Relaxed surfaces of Fe13Ge3 (Pm-3m)

Miller indices refer to the conventional cell with roughly a = 5.8 Å. A slab's termination, or an adsorbate's site, needn't be the most stable one. Unless it was free, the lattice is the bulk crystal's, which may come from another functional.

A (111) slab (52 Fe and 12 Ge atoms, net moment 137.3 μB), relaxed in r2SCAN with the first 20 atoms held:
64
Lattice="8.1671 0 0 4.0835 7.0729 0 0 0 27.4768" pbc="T T F"
Fe 8.167 4.715 12.042
Fe 2.077 1.199 12.1
Fe 6.09 1.199 12.1
Fe 4.084 4.674 12.1
Fe 4.084 2.358 12.919
Ge 8.167 2.358 12.919
Ge 6.125 5.894 12.919
Ge 10.209 5.894 12.919
Fe 4.084 0.041 13.738
Fe 2.077 3.516 13.738
Fe 6.09 3.516 13.738
Fe 0 0 13.796
Fe 2.042 1.179 14.586
Fe 6.125 1.179 14.586
Fe 4.084 4.715 14.586
Fe 8.167 4.715 14.586
Fe 8.167 2.317 15.435
Fe 4.084 2.358 15.377
Fe 6.09 5.915 15.435
Fe 10.244 5.915 15.435
Fe 2.014 1.163 7.234
Fe 8.132 4.695 7.326
Fe 8.107 2.294 8.028
Fe 4.073 2.352 8.032
Fe 6.04 5.874 8.028
Fe 10.281 5.936 8.041
Fe 10.109 3.519 8.674
Fe 8.102 6.995 8.674
Fe 6.217 3.589 8.848
Fe 0.074 0.043 8.893
Ge 6.079 1.157 9.346
Ge 4.042 4.686 9.346
Fe 8.179 4.722 9.645
Ge 2.095 1.21 9.702
Fe 4.133 2.386 10.43
Fe 8.128 2.367 10.416
Fe 6.113 5.855 10.416
Fe 10.219 5.9 10.394
Fe 0.011 0.006 11.328
Fe 4.084 0.003 11.252
Fe 2.045 3.535 11.252
Fe 6.13 3.539 11.301
Ge 4.076 0.016 16.26
Ge 2.052 3.522 16.26
Ge 6.111 3.528 16.292
Fe 12.242 7.068 16.268
Fe 6.136 1.144 17.068
Fe 2.002 1.156 17.117
Fe 4.059 4.742 17.068
Fe 8.192 4.729 17.114
Fe 8.135 2.376 17.829
Fe 6.125 5.857 17.829
Fe 4.064 2.346 17.971
Fe 10.218 5.9 18.031
Fe 0.07 0.041 18.772
Fe 10.123 3.483 18.814
Fe 8.077 7.025 18.814
Fe 6.159 3.556 18.897
Ge 6.022 1.057 19.548
Ge 3.926 4.687 19.548
Fe 8.155 4.708 19.517
Ge 2.144 1.238 19.742
Fe 8.081 2.29 20.173
Fe 6.023 5.853 20.173

A (310) slab (78 Fe and 18 Ge atoms, net moment 209.2 μB), relaxed in r2SCAN with the first 48 atoms held:
96
Lattice="5.775 0 0 0 18.2622 0 0 0 25.9945" pbc="T T F"
Fe 1.469 2.755 10.691
Fe 4.306 2.755 10.691
Fe 0 7.305 10.722
Ge 2.888 7.305 10.722
Fe 0 16.436 10.722
Fe 2.888 16.436 10.722
Fe 1.469 11.855 10.754
Fe 4.306 11.855 10.754
Ge 0 4.566 11.636
Fe 2.888 4.566 11.636
Ge 0 13.697 11.636
Fe 2.888 13.697 11.636
Fe 1.469 18.23 11.62
Fe 4.306 18.23 11.62
Fe 1.469 9.163 11.651
Fe 4.306 9.163 11.651
Fe 0 1.826 12.549
Ge 2.888 1.826 12.549
Fe 0 10.957 12.549
Fe 2.888 10.957 12.549
Fe 1.469 15.539 12.517
Fe 4.306 15.539 12.517
Fe 1.469 6.376 12.58
Fe 4.306 6.376 12.58
Fe 1.469 12.752 13.446
Fe 4.306 12.752 13.446
Fe 1.469 3.684 13.478
Fe 4.306 3.684 13.478
Ge 0 8.218 13.462
Fe 2.888 8.218 13.462
Ge 0 17.349 13.462
Fe 2.888 17.349 13.462
Fe 1.469 10.06 14.343
Fe 4.306 10.06 14.343
Fe 1.469 0.897 14.407
Fe 4.306 0.897 14.407
Fe 0 5.479 14.375
Fe 2.888 5.479 14.375
Fe 0 14.61 14.375
Ge 2.888 14.61 14.375
Ge 0 2.739 15.288
Fe 2.888 2.739 15.288
Fe 1.469 7.273 15.272
Fe 4.306 7.273 15.272
Ge 0 11.87 15.288
Fe 2.888 11.87 15.288
Fe 1.469 16.468 15.304
Fe 4.306 16.468 15.304
Ge 2.888 0.066 7.143
Fe 1.499 4.393 7.195
Fe 4.276 4.393 7.195
Fe 0 18.258 7.214
Ge 0 6.357 7.834
Fe 1.445 1.915 7.924
Fe 4.33 1.915 7.924
Fe 2.888 6.328 8.052
Ge 0 15.548 8.056
Fe 2.888 15.573 8.109
Fe 2.888 3.639 8.948
Fe 1.41 8.182 8.881
Fe 4.365 8.182 8.881
Fe 1.468 17.347 8.919
Fe 4.307 17.347 8.919
Fe 0 3.647 8.952
Fe 0 12.821 9.03
Ge 2.888 12.802 8.982
Ge 0 10.095 9.704
Ge 0 0.908 9.792
Fe 2.888 0.931 9.813
Fe 1.459 5.47 9.795
Fe 4.317 5.47 9.795
Fe 2.888 10.01 9.815
Fe 1.458 14.627 9.821
Fe 4.317 14.627 9.821
Fe 0 9.108 16.146
Fe 0 0.033 16.221
Fe 2.888 -0.001 16.157
Fe 1.512 4.547 16.233
Fe 4.263 4.547 16.233
Fe 1.455 13.726 16.213
Fe 4.32 13.726 16.213
Ge 2.888 9.103 16.258
Ge 0 6.372 17.019
Fe 2.888 6.41 16.98
Fe 1.463 10.968 17.138
Fe 4.312 10.968 17.138
Fe 2.888 15.583 17.109
Ge 0 15.685 17.133
Fe 1.578 1.743 17.162
Fe 4.197 1.743 17.162
Fe 0 12.874 17.9
Fe 2.888 12.83 17.953
Fe 1.599 17.528 18.009
Fe 4.176 17.528 18.009
Fe 1.498 14.614 18.848
Fe 4.277 14.614 18.848
